Relaxed structures: CsAuH3

In CsAuH3, a fraction x of the Cs atoms was replaced by Rb. Every composition used one cell of 10 atoms with 2 of these sites, and the atoms and the lattice relaxed.

CsAuH3 (I4/mmm), relaxed in BLYP (VASP):
{"group": "I4/mmm", "cell": {"a": 6.79, "c": 9.633}, "sites": [["Au", "2a", 0, 0, 0], ["Au", "2b", 0, 0, 0.5], ["Cs", "4d", 0, 0.5, 0.25], ["H", "4e", 0, 0, 0.1733], ["H", "8h", 0.1725, 0.1725, 0.5]]}

CsAuH3 (I4/mmm), relaxed in optPBE-vdW (VASP):
{"group": "I4/mmm", "cell": {"a": 6.477, "c": 9.187}, "sites": [["Au", "2a", 0, 0, 0], ["Au", "2b", 0, 0, 0.5], ["Cs", "4d", 0, 0.5, 0.25], ["H", "4e", 0, 0, 0.1817], ["H", "8h", 0.1811, 0.1811, 0.5]]}

CsAuH3 (I4/mmm), relaxed in r2SCAN+D3(BJ) (our DFT code):
{"group": "I4/mmm", "cell": {"a": 6.339, "c": 8.968}, "sites": [["Au", "2a", 0, 0, 0], ["Au", "2b", 0, 0, 0.5], ["Cs", "4d", 0, 0.5, 0.25], ["H", "4e", 0, 0, 0.1838], ["H", "8h", 0.1827, 0.1827, 0.5]]}

CsRbAu2H6 (I-4m2), relaxed in PBEsol (our DFT code):
{"group": "I-4m2", "cell": {"a": 6.115, "c": 8.752}, "sites": [["Au", "2a", 0, 0, 0], ["Au", "2b", 0, 0, 0.5], ["Cs", "2d", 0, 0.5, 0.75], ["H", "4e", 0, 0, 0.1898], ["H", "8g", 0.1916, 0.1916, 0.5], ["Rb", "2c", 0, 0.5, 0.25]]}

CsRbAu2H6 (I-4m2), relaxed in BLYP (VASP):
{"group": "I-4m2", "cell": {"a": 6.629, "c": 9.418}, "sites": [["Au", "2a", 0, 0, 0], ["Au", "2b", 0, 0, 0.5], ["Cs", "2d", 0, 0.5, 0.75], ["H", "4e", 0, 0, 0.1773], ["H", "8g", 0.1769, 0.1769, 0.5], ["Rb", "2c", 0, 0.5, 0.25]]}

CsRbAu2H6 (I-4m2), relaxed in optPBE-vdW (VASP):
{"group": "I-4m2", "cell": {"a": 6.338, "c": 9.023}, "sites": [["Au", "2a", 0, 0, 0], ["Au", "2b", 0, 0, 0.5], ["Cs", "2d", 0, 0.5, 0.75], ["H", "4e", 0, 0, 0.1852], ["H", "8g", 0.1853, 0.1853, 0.5], ["Rb", "2c", 0, 0.5, 0.25]]}

CsRbAu2H6 (I-4m2), relaxed in r2SCAN+D3(BJ) (our DFT code):
{"group": "I-4m2", "cell": {"a": 6.194, "c": 8.811}, "sites": [["Au", "2a", 0, 0, 0], ["Au", "2b", 0, 0, 0.5], ["Cs", "2d", 0, 0.5, 0.75], ["H", "4e", 0, 0, 0.1873], ["H", "8g", 0.1874, 0.1874, 0.5], ["Rb", "2c", 0, 0.5, 0.25]]}

RbAuH3 (I4/mmm), relaxed in PBEsol (our DFT code):
{"group": "I4/mmm", "cell": {"a": 5.941, "c": 8.58}, "sites": [["Au", "2a", 0, 0, 0], ["Au", "2b", 0, 0, 0.5], ["H", "4e", 0, 0, 0.194], ["H", "8h", 0.1981, 0.1981, 0.5], ["Rb", "4d", 0, 0.5, 0.25]]}

RbAuH3 (I4/mmm), relaxed in BLYP (VASP):
{"group": "I4/mmm", "cell": {"a": 6.432, "c": 9.172}, "sites": [["Au", "2a", 0, 0, 0], ["Au", "2b", 0, 0, 0.5], ["H", "4e", 0, 0, 0.1822], ["H", "8h", 0.1825, 0.1825, 0.5], ["Rb", "4d", 0, 0.5, 0.25]]}

RbAuH3 (I4/mmm), relaxed in optPBE-vdW (VASP):
{"group": "I4/mmm", "cell": {"a": 6.164, "c": 8.827}, "sites": [["Au", "2a", 0, 0, 0], ["Au", "2b", 0, 0, 0.5], ["H", "4e", 0, 0, 0.1895], ["H", "8h", 0.1909, 0.1909, 0.5], ["Rb", "4d", 0, 0.5, 0.25]]}
